Relaxed structures from a DFT study of a Si dangling bond (backed by three Si, a centre of the Pb family) near the interface of Si2N2O on Si(001)

They can include metastable forms and reference structures, such as a clean host or a free molecule. Learned potentials proposed many of the starting structures, and made any amorphous part.

A reaction's end (H9N50O25Si161, charge -1), relaxed in r2SCAN:
245
Lattice="11.5491 0 0 0 11.5491 0 -0.0578 0.2343 28.0609" pbc="T T T"
O 7.357 7.473 0.104
N 11.326 0.231 0.168
N 3.501 3.331 0.357
Si 9.494 3.909 0.721
Si 6.537 11.483 0.675
Si 1.381 0.331 0.893
Si 5.1 3.696 0.923
Si 5.893 7.626 0.868
Si 1.365 7.765 0.911
Si 9.7 0.097 0.986
Si 10.478 7.804 0.993
Si 2.074 4.02 1.139
Si 1.899 9.807 2.037
Si 5.816 1.809 2.107
Si 9.623 5.867 2.08
Si 5.962 9.642 2.097
Si 5.586 5.706 2.187
Si 9.526 2.06 2.251
Si 9.758 9.673 2.251
Si 1.672 2.084 2.412
Si 1.922 5.976 2.365
Si 7.645 5.81 3.446
Si 3.898 9.757 3.376
Si 3.807 1.916 3.485
Si 7.625 1.988 3.592
Si 11.475 5.772 3.599
Si 7.787 9.617 3.568
Si 0.094 9.746 3.616
Si 11.361 2.04 3.743
Si 3.826 5.925 3.69
Si 3.829 0.044 4.885
Si 3.834 3.879 4.871
Si 7.673 3.935 4.899
Si 7.684 7.702 4.909
Si 11.536 7.763 4.917
Si 3.865 7.895 4.911
Si 7.7 11.579 4.911
Si 11.513 0.073 5.014
Si 11.477 3.945 5.051
Si 1.928 0.07 6.298
Si 5.758 0.06 6.256
Si 1.929 3.892 6.274
Si 5.744 3.935 6.251
Si 9.543 3.933 6.34
Si 9.605 7.747 6.294
Si 1.927 7.783 6.273
Si 5.768 7.801 6.291
Si 9.58 11.594 6.336
Si 5.766 2.008 7.612
Si 1.941 5.826 7.616
Si 5.738 5.845 7.632
Si 1.924 1.995 7.656
Si 9.583 1.993 7.67
Si 9.588 5.841 7.688
Si 1.9 9.696 7.659
Si 5.763 9.717 7.657
Si 9.578 9.67 7.682
Si -0.017 1.998 9.003
Si 3.852 2.021 8.997
Si 7.66 2.004 9.02
Si 0.011 5.797 8.985
Si 3.83 5.818 9.013
Si 7.65 5.83 9.023
Si 3.836 9.712 9.02
Si 7.657 9.717 9.046
Si 11.529 9.691 9.022
Si 0.005 7.721 10.323
Si 3.827 7.753 10.336
Si 3.844 0.121 10.368
Si 7.672 0.106 10.403
Si 11.519 0.089 10.369
Si -0.013 3.9 10.403
Si 3.83 3.907 10.416
Si 7.682 3.906 10.415
Si 7.645 7.761 10.351
Si 9.61 7.724 11.636
Si 9.607 0.142 11.743
Si 1.913 0.167 11.713
Si 5.726 7.723 11.71
Si 1.918 7.76 11.701
Si 5.743 0.13 11.769
Si 9.617 3.847 11.786
Si 1.9 3.896 11.8
Si 5.753 3.872 11.789
Si 9.619 9.664 12.929
Si 9.581 5.843 13.045
Si 1.902 9.749 12.957
Si 5.699 9.678 12.986
Si 5.757 5.808 13.113
Si 1.926 5.865 13.115
Si 1.945 2.001 13.235
Si 9.819 1.97 13.241
Si 5.771 2.006 13.262
Si 7.673 9.545 14.206
Si 3.775 9.706 14.34
Si -0.016 9.819 14.274
Si 11.49 5.999 14.386
Si 7.816 1.935 14.48
Si 3.861 5.798 14.509
Si 7.69 5.768 14.468
Si 3.833 1.991 14.692
Si 0.323 2.033 14.982
Si 7.662 11.381 15.584
Si 7.605 7.744 15.726
Si 3.781 7.805 15.713
Si -0.014 7.997 15.666
Si 7.832 3.869 15.892
Si -0.004 4.234 15.87
Si 3.792 11.459 15.905
H 1.586 2.019 15.961
Si 11.413 11.438 15.966
Si 3.808 3.995 16.078
Si 9.56 8.209 16.911
Si 5.844 10.694 16.878
Si 1.866 7.871 17.088
Si 5.655 8.178 17.055
Si 5.899 3.669 17.21
Si 9.354 11.1 17.164
Si 9.733 4.42 17.329
Si 1.797 4.66 17.327
Si 1.816 11.099 17.255
O 9.287 0.992 18.005
N 1.709 6.32 18.047
N 1.932 9.44 17.994
N 9.092 9.574 18.061
N 6.084 2.192 18.26
H 10.084 3.348 18.287
O 5.322 7.27 18.432
O 1.502 3.525 18.507
Si 9.764 6.572 18.471
N 1.924 0.651 18.615
N 6.308 4.691 18.621
Si 6.154 0.492 18.713
N 8.257 7.144 19.109
Si 1.729 2.207 19.407
Si 5.504 5.977 19.416
Si 8.848 1.453 19.48
Si 6.639 3.262 19.498
Si 8.296 8.84 19.48
N 4.857 11.211 19.603
Si 3.314 0.342 19.707
Si 1.118 6.561 19.685
N 11.022 7.047 19.651
Si 1.665 9.454 19.689
N 7.495 0.475 19.874
H 7.921 6.663 19.938
O 6.814 9.379 19.944
N 3.372 2.05 19.964
N 8.239 3.012 19.967
N 4.109 5.139 20
O 0.086 9.66 20.033
O 10.118 1.167 20.449
N 2.106 7.912 20.357
N 2.529 10.627 20.616
Si 4.117 3.413 20.656
Si 10.849 8.406 20.72
Si 5.506 10.011 20.744
O 5.709 3.12 20.843
N 1.337 5.318 20.791
O 6.265 6.471 20.835
N 0.807 2.488 20.937
N 9.23 8.79 20.947
Si 2.998 5.473 21.245
N 4.726 8.59 21.441
Si 7.489 0.335 21.587
Si 10.845 2.069 21.587
Si 8.428 3.264 21.678
O 10.04 3.495 21.789
Si 1.34 3.901 21.779
Si 3.074 8.128 21.816
N 3.057 3.876 21.876
N 6.023 11.132 21.99
H 7.689 4.436 22.123
Si 5.907 7.451 22.106
O -0.023 8.202 22.191
Si 2.42 10.775 22.285
N 8.708 10.978 22.341
N 8.032 1.771 22.49
N 3.052 6.579 22.526
Si 8.682 9.293 22.482
O 3.606 11.725 22.745
N 7.168 8.473 22.752
O 1.069 11.417 22.848
N 2.591 9.257 22.998
Si 5.133 0.319 23.221
N 10.749 1.423 23.214
Si 9.132 0.718 23.407
N 5.17 2.03 23.387
H 6.046 2.534 23.403
N 0.804 4.258 23.437
N 5.38 6.386 23.47
H 6.782 8.816 23.633
Si 11.098 8.077 23.748
Si 0.807 1.084 23.888
O 7.945 6.059 23.866
N 10.532 6.499 23.937
N 9.731 9.126 23.92
N 2.197 2.12 23.961
Si 3.774 5.971 23.994
Si 3.872 2.603 24.299
N 3.494 4.311 24.445
Si 11.316 5.1 24.422
Si 6.525 5.966 24.613
Si 1.887 3.673 24.667
Si 2.193 9.362 24.651
Si 9.209 5.943 24.823
N 5.409 11.35 24.819
N 0.875 8.219 24.853
N 8.518 11.568 24.907
N 9.87 4.352 25.016
H 1.78 10.698 24.962
H 5.218 10.404 25.125
O 6.548 4.464 25.226
Si 9.203 10.036 25.282
N 3.207 6.783 25.413
O 0.56 0.717 25.453
O 3.455 9.297 25.745
O 6.435 7.107 25.78
N 0.664 5.535 25.876
Si 1.509 6.984 25.878
N 4.123 2.071 25.969
Si 5.413 0.969 26.072
N 6.857 1.952 26.147
O 8.074 9.192 26.113
O 8.919 6.686 26.241
N 9.787 1.74 26.326
N 1.628 3.24 26.336
O 10.409 10.491 26.286
Si 8.252 0.979 26.37
Si 9.757 3.434 26.446
Si 10.973 0.479 26.545
Si 6.871 3.62 26.6
Si 7.701 7.704 26.607
Si 3.55 7.941 26.654
Si 2.938 2.432 27.144
Si 0.793 4.42 27.258
N 8.365 3.884 27.365
N 1.989 7.669 27.395
O 5.442 11.652 27.461
O 5.777 4.235 27.578
H 10.021 8.182 27.641
N 10.784 3.982 27.695
O 4.717 8.02 27.733
O 2.404 1.011 27.786
N 8.138 0.284 28.005

A reaction's end (H9N50O25Si161, charge -1), relaxed in r2SCAN:
245
Lattice="11.5491 0 0 0 11.5491 0 -0.0578 0.2343 28.0609" pbc="T T T"
O 7.361 7.469 0.104
N 11.325 0.234 0.17
N 3.5 3.324 0.355
Si 9.493 3.912 0.724
Si 6.54 11.48 0.68
Si 1.383 0.324 0.895
Si 5.099 3.689 0.924
Si 5.897 7.622 0.875
Si 1.361 7.758 0.913
Si 9.7 0.093 0.991
Si 10.48 7.797 0.994
Si 2.077 4.013 1.146
Si 1.896 9.797 2.036
Si 5.812 1.799 2.104
Si 9.625 5.86 2.078
Si 5.961 9.636 2.097
Si 9.525 2.058 2.248
Si 5.59 5.694 2.183
Si 9.752 9.663 2.249
Si 1.672 2.074 2.411
Si 1.919 5.97 2.364
Si 7.645 5.798 3.438
Si 3.897 9.741 3.369
Si 3.806 1.905 3.482
Si 7.623 1.974 3.588
Si 11.473 5.761 3.593
Si 7.784 9.604 3.567
Si 0.09 9.731 3.613
Si 11.359 2.024 3.737
Si 3.825 5.91 3.684
Si 3.828 3.865 4.87
Si 7.668 3.923 4.894
Si 7.679 7.685 4.909
Si 11.532 7.746 4.914
Si 3.863 7.878 4.906
Si 3.823 11.577 4.878
Si 7.693 11.565 4.911
Si 11.508 0.058 5.01
Si 11.474 3.93 5.044
Si 5.738 3.916 6.246
Si 1.922 0.053 6.292
Si 1.923 3.878 6.272
Si 9.539 3.916 6.332
Si 9.603 7.729 6.29
Si 1.922 7.766 6.265
Si 5.761 7.777 6.288
Si 5.747 11.591 6.25
Si 9.573 11.575 6.33
Si 1.916 1.977 7.649
Si 5.751 1.986 7.604
Si 1.932 5.812 7.61
Si 5.727 5.821 7.627
Si 1.893 9.677 7.646
Si 5.74 9.693 7.641
Si 9.577 1.974 7.66
Si 9.581 5.821 7.681
Si 9.57 9.649 7.668
Si 3.841 2 8.994
Si 7.65 1.979 9.006
Si 11.524 1.98 8.995
Si 0.004 5.784 8.98
Si 3.816 5.795 9.013
Si 7.641 5.808 9.015
Si 3.821 9.687 9.015
Si 7.64 9.688 9.016
Si 11.524 9.669 9.01
Si -0.001 7.704 10.323
Si 3.814 7.729 10.337
Si 7.623 7.744 10.338
Si 3.829 0.092 10.355
Si -0.011 3.878 10.394
Si 3.808 3.879 10.419
Si 7.65 3.877 10.403
Si -0.02 11.616 10.354
Si 7.643 11.616 10.372
Si 9.59 7.719 11.611
Si 1.911 0.143 11.71
Si 5.728 0.104 11.745
Si 9.599 3.869 11.745
Si 1.906 7.73 11.707
Si 5.713 7.702 11.709
Si 9.589 11.609 11.68
Si 1.886 3.872 11.814
Si 5.728 3.858 11.784
Si 9.615 9.634 12.939
Si 9.538 5.853 13.021
Si 1.901 9.725 12.953
Si 5.692 9.662 12.976
Si 9.622 1.932 13.117
Si 1.906 5.837 13.135
Si 5.737 5.788 13.117
Si 5.713 1.984 13.233
Si 1.893 1.968 13.26
Si 7.661 9.535 14.205
Si 3.771 9.697 14.337
Si -0.006 9.779 14.283
Si 11.444 5.976 14.353
Si 7.725 1.928 14.512
Si 3.843 5.793 14.529
Si 7.672 5.77 14.472
Si 11.469 1.947 14.628
Si 3.805 1.974 14.716
Si 11.249 4.052 15.639
Si 7.655 11.364 15.592
Si 7.599 7.741 15.731
Si 3.783 7.809 15.723
Si -0.013 7.95 15.685
Si 7.87 3.88 15.895
Si 3.799 11.441 15.913
Si 11.423 11.457 15.938
Si 3.906 3.97 16.084
H 1.151 4.597 16.262
Si 9.556 8.21 16.91
Si 5.847 10.693 16.901
Si 1.878 7.912 17.099
Si 5.657 8.187 17.057
Si 5.957 3.66 17.209
Si 9.359 11.109 17.164
Si 1.827 11.137 17.252
Si 9.742 4.413 17.365
Si 2.115 4.781 17.501
O 9.296 0.999 18.007
N 1.906 9.484 18
N 1.76 6.386 18.118
N 9.098 9.581 18.061
N 6.115 2.196 18.268
H 10.111 3.322 18.292
O 5.329 7.276 18.433
O 1.532 3.578 18.472
Si 9.784 6.592 18.488
N 1.931 0.702 18.599
N 6.325 4.698 18.624
Si 6.17 0.5 18.726
N 8.269 7.15 19.122
Si 1.741 2.253 19.399
Si 5.522 5.986 19.416
Si 8.863 1.461 19.486
Si 6.656 3.272 19.506
Si 8.297 8.852 19.485
N 4.861 11.24 19.617
Si 3.319 0.377 19.709
Si 1.124 6.619 19.739
N 11.033 7.09 19.664
Si 1.652 9.502 19.702
N 7.513 0.481 19.883
N 3.383 2.088 19.95
O 6.813 9.392 19.94
N 8.255 3.022 19.972
N 4.109 5.153 19.982
H 7.942 6.676 19.958
O 0.072 9.705 20.045
O 10.14 1.184 20.447
N 2.102 7.969 20.386
N 2.517 10.676 20.616
Si 4.132 3.433 20.663
Si 10.845 8.448 20.735
O 5.722 3.14 20.848
N 1.353 5.346 20.801
O 6.264 6.483 20.838
Si 5.516 10.031 20.754
N 0.816 2.527 20.92
N 9.223 8.808 20.954
Si 3.016 5.496 21.251
N 4.734 8.611 21.445
Si 7.505 0.349 21.598
Si 10.86 2.09 21.587
Si 8.442 3.278 21.685
O 10.054 3.516 21.786
Si 1.354 3.926 21.791
Si 3.085 8.161 21.834
N 3.073 3.9 21.878
N 6.037 11.151 21.996
H 7.701 4.452 22.121
Si 5.912 7.466 22.113
O -0.021 8.237 22.199
Si 2.429 10.809 22.292
N 8.726 10.994 22.346
N 8.047 1.786 22.495
N 3.067 6.604 22.527
Si 8.684 9.31 22.495
O 3.621 0.217 22.717
N 7.171 8.489 22.758
O 1.079 11.44 22.859
N 2.609 9.294 23.011
Si 5.141 0.345 23.222
N 10.761 1.446 23.212
Si 9.146 0.734 23.416
N 5.177 2.057 23.389
H 6.056 2.552 23.447
N 0.814 4.276 23.435
N 5.389 6.396 23.468
H 6.795 8.807 23.653
Si 11.101 8.093 23.758
Si 0.815 1.107 23.899
O 7.951 6.066 23.859
N 10.539 6.512 23.934
N 9.73 9.135 23.928
N 2.202 2.144 23.959
Si 3.784 5.988 24.001
Si 3.876 2.619 24.308
N 3.499 4.329 24.449
Si 11.322 5.113 24.422
Si 6.534 5.973 24.613
Si 1.891 3.697 24.68
Si 2.196 9.383 24.665
Si 9.215 5.953 24.818
N 5.405 11.364 24.814
N 0.884 8.23 24.853
N 8.521 11.579 24.907
N 9.877 4.364 25.009
H 1.772 10.714 24.978
H 5.229 10.414 25.113
O 6.551 4.472 25.223
Si 9.204 10.049 25.29
N 3.217 6.805 25.41
O 0.563 0.735 25.457
O 6.444 7.12 25.773
O 3.455 9.315 25.759
N 0.686 5.534 25.866
Si 1.519 6.992 25.879
N 4.123 2.075 25.97
Si 5.414 0.975 26.077
N 6.857 1.958 26.143
O 8.075 9.202 26.117
O 8.924 6.697 26.234
N 9.789 1.751 26.32
N 1.629 3.242 26.338
O 10.418 10.502 26.281
Si 8.254 0.99 26.375
Si 9.758 3.446 26.443
Si 10.975 0.492 26.55
Si 6.872 3.626 26.6
Si 7.706 7.712 26.61
Si 3.554 7.955 26.663
Si 2.935 2.429 27.149
Si 0.798 4.423 27.265
N 8.366 3.894 27.358
N 1.994 7.671 27.396
O 5.448 11.652 27.459
O 5.77 4.231 27.573
H 10.021 8.182 27.642
N 10.783 3.995 27.689
O 4.728 8.022 27.731
O 2.4 1.004 27.779
N 8.141 0.287 28

A reaction's end (H9N50O25Si161, charge -1), relaxed in r2SCAN:
245
Lattice="11.5491 0 0 0 11.5491 0 -0.0578 0.2343 28.0609" pbc="T T T"
O 7.349 7.476 0.11
N 11.32 0.228 0.172
N 3.496 3.341 0.368
Si 9.487 3.906 0.726
Si 6.53 11.486 0.675
Si 1.374 0.343 0.891
Si 5.096 3.704 0.926
Si 5.883 7.635 0.862
Si 1.372 7.782 0.909
Si 9.695 0.097 0.985
Si 10.482 7.807 0.991
Si 2.071 4.031 1.148
Si 1.899 9.818 2.042
Si 5.812 1.812 2.106
Si 9.626 5.869 2.079
Si 5.959 9.645 2.1
Si 5.583 5.714 2.186
Si 9.523 2.058 2.255
Si 9.758 9.672 2.251
Si 1.671 2.09 2.413
Si 1.927 5.99 2.366
Si 7.646 5.814 3.443
Si 3.899 9.757 3.381
Si 3.807 1.914 3.485
Si 7.622 1.984 3.592
Si 11.478 5.776 3.596
Si 7.787 9.614 3.568
Si 0.094 9.748 3.616
Si 11.361 2.039 3.742
Si 3.828 5.928 3.694
Si 3.834 0.043 4.886
Si 3.837 3.878 4.867
Si 7.675 3.935 4.892
Si 7.686 7.7 4.912
Si -0.01 7.764 4.915
Si 3.871 7.895 4.918
Si 7.701 11.576 4.91
Si 11.517 0.073 5.012
Si 11.483 3.945 5.043
Si 5.748 3.932 6.247
Si 1.931 0.066 6.296
Si 5.762 0.054 6.258
Si 1.934 3.889 6.269
Si 9.549 3.93 6.328
Si 9.611 7.744 6.294
Si 1.929 7.781 6.273
Si 5.775 7.798 6.301
Si 9.584 11.59 6.331
Si 5.77 2.004 7.608
Si 1.948 5.82 7.61
Si 5.743 5.834 7.636
Si 1.93 1.991 7.651
Si 9.591 1.99 7.659
Si 9.598 5.831 7.68
Si 1.906 9.693 7.656
Si 5.772 9.717 7.667
Si 9.586 9.671 7.679
Si -0.011 1.992 8.994
Si 3.856 2.015 8.992
Si 7.67 1.998 9.008
Si 0.019 5.789 8.978
Si 3.831 5.809 9.013
Si 7.665 5.82 9.017
Si -0.012 9.682 9.019
Si 3.837 9.706 9.021
Si 7.673 9.713 9.052
Si 0.015 7.71 10.317
Si 3.836 7.744 10.333
Si 7.671 7.748 10.344
Si 3.848 0.118 10.365
Si 7.678 0.112 10.402
Si 0.006 3.889 10.397
Si 3.829 3.895 10.417
Si 7.679 3.891 10.408
Si -0.009 11.634 10.362
Si 9.63 7.711 11.639
Si 9.627 0.098 11.731
Si 1.922 0.152 11.721
Si 1.922 7.743 11.692
Si 5.751 7.707 11.684
Si 5.746 0.119 11.763
Si 1.905 3.885 11.815
Si 5.753 3.868 11.784
Si 9.625 3.879 11.766
Si 9.641 9.642 12.943
Si 1.912 9.727 12.948
Si 5.734 9.654 12.954
Si 5.775 5.807 13.097
Si 9.597 5.841 13.067
Si 1.931 5.857 13.117
Si 5.739 1.999 13.25
Si 9.676 1.972 13.189
Si 1.899 1.983 13.262
Si 7.688 9.538 14.207
Si 3.813 9.658 14.284
Si 0.006 9.819 14.282
Si 11.509 5.957 14.413
Si 7.748 1.932 14.533
Si 3.881 5.787 14.482
Si 7.693 5.767 14.469
Si -0.015 2.024 14.71
Si 3.807 1.968 14.695
Si 7.682 11.361 15.603
Si 7.608 7.742 15.732
Si 3.793 7.785 15.695
Si -0.013 7.983 15.66
Si 3.839 11.39 15.838
Si 7.832 3.885 15.912
Si 0.034 4.163 15.898
Si 11.463 11.478 15.958
Si 3.83 4.001 16.054
Si 9.565 8.222 16.909
Si 5.86 10.679 16.894
Si 1.868 7.845 17.067
Si 5.655 8.165 17.056
Si 5.898 3.658 17.221
Si 1.906 11.032 17.185
Si 9.382 11.128 17.19
Si 9.741 4.417 17.334
Si 1.864 4.663 17.351
O 9.268 1.003 18.037
N 1.708 6.324 18.023
N 1.931 9.399 17.953
N 9.104 9.588 18.053
N 6.073 2.177 18.248
H 10.033 3.358 18.318
N 2.135 0.604 18.432
O 5.316 7.259 18.422
Si 9.772 6.583 18.465
O 1.744 3.629 18.576
N 6.275 4.68 18.624
Si 6.149 0.484 18.733
H 0.131 1.889 18.731
N 8.259 7.156 19.086
Si 1.489 2.14 19.279
Si 5.465 5.964 19.422
Si 8.831 1.473 19.52
Si 6.581 3.247 19.516
Si 8.296 8.849 19.48
N 11.024 7.05 19.635
N 4.862 11.21 19.612
Si 3.313 0.365 19.664
Si 1.125 6.56 19.685
Si 1.664 9.463 19.659
N 7.484 0.475 19.891
H 7.89 6.666 19.896
O 6.812 9.379 19.935
N 3.214 2.021 20.007
N 8.18 3.021 20
N 4.068 5.147 19.99
O 0.079 9.655 19.995
N 2.104 7.924 20.336
O 10.055 1.205 20.537
Si 4.001 3.368 20.624
N 2.495 10.655 20.578
Si 10.851 8.41 20.708
Si 5.502 10.015 20.746
O 5.605 3.075 20.812
N 1.319 5.352 20.821
O 6.252 6.469 20.824
N 9.231 8.798 20.939
N 0.755 2.528 21.035
Si 2.989 5.48 21.257
N 4.72 8.593 21.435
Si 7.471 0.33 21.607
Si 10.8 2.137 21.65
Si 8.349 3.264 21.718
Si 1.323 3.916 21.801
Si 3.064 8.141 21.803
O 9.944 3.538 21.869
N 3.042 3.899 21.9
N 6.012 11.117 22.007
Si 5.897 7.449 22.099
H 7.548 4.402 22.152
O -0.034 8.206 22.183
Si 2.389 10.804 22.249
N 8.697 10.978 22.355
N 7.982 1.761 22.525
N 3.052 6.6 22.529
Si 8.679 9.295 22.48
N 7.165 8.469 22.739
O 3.588 11.723 22.742
O 1.044 11.439 22.841
N 2.562 9.28 22.964
Si 5.11 0.313 23.224
N 10.71 1.447 23.263
Si 9.109 0.721 23.425
N 5.162 2.022 23.399
H 6.038 2.524 23.388
N 0.813 4.303 23.477
N 5.375 6.39 23.471
H 6.767 8.83 23.608
Si 11.094 8.083 23.745
Si 0.786 1.101 23.887
O 7.941 6.062 23.872
N 9.725 9.129 23.921
N 2.19 2.126 23.979
Si 3.765 5.977 23.993
N 10.525 6.51 23.955
Si 3.867 2.609 24.296
N 3.501 4.317 24.457
Si 11.317 5.123 24.462
Si 6.518 5.967 24.614
Si 2.191 9.378 24.621
Si 1.893 3.679 24.669
Si 9.202 5.946 24.832
N 0.878 8.233 24.842
N 5.387 11.35 24.827
N 8.499 11.561 24.923
N 9.87 4.362 25.04
H 1.786 10.712 24.952
H 5.188 10.408 25.136
O 6.548 4.467 25.234
Si 9.195 10.034 25.285
N 3.196 6.78 25.424
O 0.559 0.723 25.46
O 3.466 9.297 25.707
O 6.423 7.106 25.786
N 0.621 5.586 25.936
Si 1.499 7.009 25.888
N 4.117 2.083 25.977
Si 5.4 0.973 26.072
O 8.071 9.188 26.122
N 6.849 1.952 26.161
N 9.777 1.736 26.34
N 1.626 3.275 26.345
O 8.904 6.681 26.255
O 10.403 10.49 26.29
Si 8.242 0.976 26.376
Si 10.967 0.478 26.542
Si 9.754 3.432 26.457
Si 6.867 3.621 26.604
Si 7.689 7.702 26.609
Si 3.551 7.958 26.639
Si 2.931 2.451 27.143
Si 0.781 4.442 27.273
N 8.36 3.881 27.378
N 1.992 7.714 27.395
O 5.432 11.656 27.467
O 5.776 4.242 27.586
H 10.022 8.182 27.641
N 10.782 3.965 27.716
O 4.713 8.043 27.729
O 2.393 1.03 27.788
N 8.13 0.282 28.016

A reaction's end (H9N50O25Si161, charge -1), relaxed in r2SCAN:
245
Lattice="11.5491 0 0 0 11.5491 0 -0.0578 0.2343 28.0609" pbc="T T T"
O 7.355 7.471 0.11
N 11.325 0.225 0.174
N 3.501 3.335 0.36
Si 9.492 3.906 0.718
Si 6.535 11.482 0.675
Si 1.38 0.333 0.896
Si 5.101 3.698 0.923
Si 5.889 7.628 0.866
Si 1.365 7.768 0.907
Si 9.698 0.095 0.988
Si 10.478 7.805 0.991
Si 2.073 4.023 1.139
Si 1.898 9.808 2.038
Si 5.813 1.809 2.106
Si 9.621 5.867 2.076
Si 5.96 9.642 2.098
Si 9.524 2.061 2.25
Si 5.583 5.708 2.187
Si 9.755 9.671 2.251
Si 1.669 2.088 2.412
Si 1.92 5.98 2.365
Si 7.644 5.813 3.444
Si 3.896 9.757 3.378
Si 3.805 1.919 3.484
Si 7.623 1.99 3.59
Si 11.471 5.776 3.596
Si 7.784 9.617 3.568
Si 0.091 9.748 3.614
Si 11.357 2.045 3.741
Si 3.824 5.929 3.69
Si 3.826 0.046 4.883
Si 3.831 3.882 4.869
Si 7.67 3.938 4.896
Si 7.682 7.703 4.911
Si 11.53 7.766 4.915
Si 3.864 7.897 4.914
Si 7.697 11.582 4.908
Si 11.507 0.078 5.008
Si 11.473 3.949 5.048
Si 5.742 3.939 6.248
Si 1.921 0.075 6.29
Si 5.756 0.063 6.253
Si 1.925 3.898 6.27
Si 9.539 3.938 6.339
Si 1.92 7.788 6.269
Si 5.768 7.804 6.296
Si 9.602 7.751 6.297
Si 9.576 11.598 6.334
Si 1.918 1.998 7.649
Si 5.761 2.01 7.607
Si 1.935 5.832 7.61
Si 5.736 5.845 7.634
Si 1.891 9.704 7.649
Si 9.579 1.997 7.668
Si 9.585 5.843 7.692
Si 5.762 9.726 7.659
Si 9.574 9.679 7.685
Si 3.844 2.024 8.988
Si 7.654 2.009 9.016
Si 11.528 2.004 8.998
Si 0.009 5.805 8.985
Si 3.822 5.825 9.006
Si 7.648 5.837 9.029
Si 3.823 9.721 9.005
Si 11.526 9.696 9.021
Si 7.655 9.724 9.054
Si 0.002 7.728 10.325
Si 3.819 7.767 10.318
Si -0.021 0.098 10.368
Si 3.834 0.125 10.358
Si 7.658 0.119 10.41
Si -0.006 3.903 10.401
Si 3.816 3.911 10.403
Si 7.661 3.905 10.415
Si 7.643 7.768 10.361
Si 9.612 7.73 11.643
Si 9.61 0.116 11.734
Si 1.916 0.165 11.722
Si 5.708 7.743 11.697
Si 1.92 7.757 11.692
Si 5.721 0.134 11.768
Si 1.902 3.903 11.808
Si 5.725 3.891 11.783
Si 9.611 3.895 11.768
Si 1.911 9.739 12.951
Si 5.701 9.687 12.991
Si 9.625 9.661 12.951
Si 5.726 5.834 13.091
Si 1.913 5.87 13.115
Si 9.572 5.862 13.067
Si 5.72 2.018 13.244
Si 9.659 1.988 13.191
Si 1.898 2.003 13.253
Si 7.672 9.571 14.222
Si 3.776 9.704 14.341
Si 0.008 9.799 14.279
Si 7.644 5.791 14.441
Si 11.492 5.951 14.406
Si 7.714 1.999 14.536
Si 3.846 5.801 14.504
Si 3.795 1.998 14.702
Si -0.006 2.05 14.694
Si 7.673 11.406 15.606
Si 7.597 7.75 15.716
Si 3.777 7.805 15.717
Si -0.026 7.966 15.661
H 9.654 1.915 15.948
Si 7.849 3.968 15.906
Si 11.471 4.19 15.914
Si 3.808 11.452 15.91
Si 11.46 11.475 15.92
Si 3.805 4.008 16.092
H 9.717 2.263 16.632
Si 9.556 8.154 16.909
Si 5.86 10.7 16.896
Si 1.852 7.862 17.078
Si 5.654 8.178 17.056
Si 5.92 3.687 17.211
Si 1.832 11.102 17.249
Si 9.386 11.057 17.181
Si 1.773 4.644 17.314
Si 9.709 4.221 17.488
N 1.703 6.307 18.031
N 1.909 9.444 17.98
N 9.099 9.531 18.041
O 9.36 0.853 18.126
N 6.112 2.199 18.256
Si 9.763 6.492 18.443
O 5.322 7.269 18.432
O 1.519 3.519 18.508
N 1.931 0.661 18.599
N 6.314 4.694 18.633
Si 6.165 0.504 18.73
N 8.266 7.112 19.098
Si 1.721 2.207 19.417
Si 5.509 5.978 19.421
Si 8.867 1.459 19.52
Si 6.653 3.265 19.508
Si 8.3 8.805 19.47
N 11.02 7.035 19.631
N 4.86 11.215 19.608
Si 3.316 0.343 19.705
Si 1.112 6.553 19.673
Si 1.653 9.452 19.681
N 7.486 0.498 19.901
H 7.93 6.628 19.924
O 6.823 9.375 19.929
N 3.365 2.048 19.973
N 8.241 3.012 20.012
N 4.111 5.14 19.998
O 0.076 9.649 20.032
N 2.108 7.91 20.341
O 10.11 1.171 20.519
N 2.515 10.631 20.604
Si 4.116 3.414 20.655
Si 10.844 8.382 20.706
Si 5.519 10.007 20.741
O 5.705 3.116 20.842
N 1.341 5.319 20.788
O 6.266 6.472 20.839
N 0.801 2.495 20.949
N 9.226 8.773 20.943
Si 3.001 5.475 21.241
N 4.728 8.591 21.436
Si 7.489 0.337 21.606
Si 10.846 2.087 21.627
Si 8.421 3.261 21.718
O 10.033 3.505 21.842
Si 1.344 3.909 21.781
Si 3.075 8.128 21.803
N 3.06 3.88 21.878
N 6.026 11.12 21.998
Si 5.908 7.452 22.108
H 7.67 4.425 22.167
O -0.027 8.182 22.181
Si 2.413 10.777 22.275
N 8.712 10.973 22.349
N 8.027 1.764 22.527
N 3.056 6.582 22.521
Si 8.686 9.288 22.477
O 3.604 11.723 22.73
N 7.167 8.476 22.751
O 1.069 11.419 22.851
N 2.586 9.257 22.984
Si 5.127 0.312 23.22
N 10.752 1.425 23.248
Si 9.136 0.709 23.421
N 5.17 2.023 23.39
H 6.05 2.521 23.404
N 0.811 4.261 23.441
N 5.38 6.387 23.473
H 6.768 8.846 23.615
Si 11.099 8.067 23.739
Si 0.812 1.078 23.903
O 7.946 6.063 23.875
N 10.53 6.492 23.942
N 9.735 9.118 23.917
N 2.202 2.116 23.968
Si 3.773 5.971 23.99
Si 3.877 2.602 24.3
N 3.498 4.31 24.445
Si 11.316 5.095 24.426
Si 6.524 5.963 24.616
Si 2.194 9.355 24.638
Si 1.893 3.671 24.667
Si 9.209 5.937 24.829
N 0.878 8.212 24.844
N 5.396 11.345 24.821
N 8.518 11.553 24.917
N 9.871 4.345 25.021
H 1.782 10.689 24.956
H 5.201 10.401 25.128
O 6.548 4.459 25.226
Si 9.208 10.023 25.284
N 3.205 6.776 25.415
O 0.575 0.709 25.471
O 3.459 9.29 25.731
O 6.432 7.098 25.791
N 0.656 5.538 25.885
Si 1.507 6.982 25.876
N 4.126 2.073 25.974
Si 5.411 0.965 26.071
N 6.858 1.944 26.149
O 8.082 9.179 26.118
N 9.789 1.729 26.331
N 1.631 3.244 26.337
O 8.917 6.672 26.252
O 10.416 10.48 26.288
Si 8.253 0.97 26.372
Si 9.759 3.424 26.447
Si 10.976 0.469 26.549
Si 6.872 3.613 26.598
Si 7.701 7.694 26.611
Si 3.55 7.94 26.648
Si 2.939 2.435 27.145
Si 0.791 4.421 27.259
N 8.366 3.875 27.365
N 1.988 7.675 27.392
O 5.441 11.648 27.462
O 5.782 4.232 27.58
H 10.02 8.182 27.64
N 10.785 3.972 27.699
O 4.713 8.024 27.733
O 2.405 1.015 27.793
N 8.137 0.28 28.01
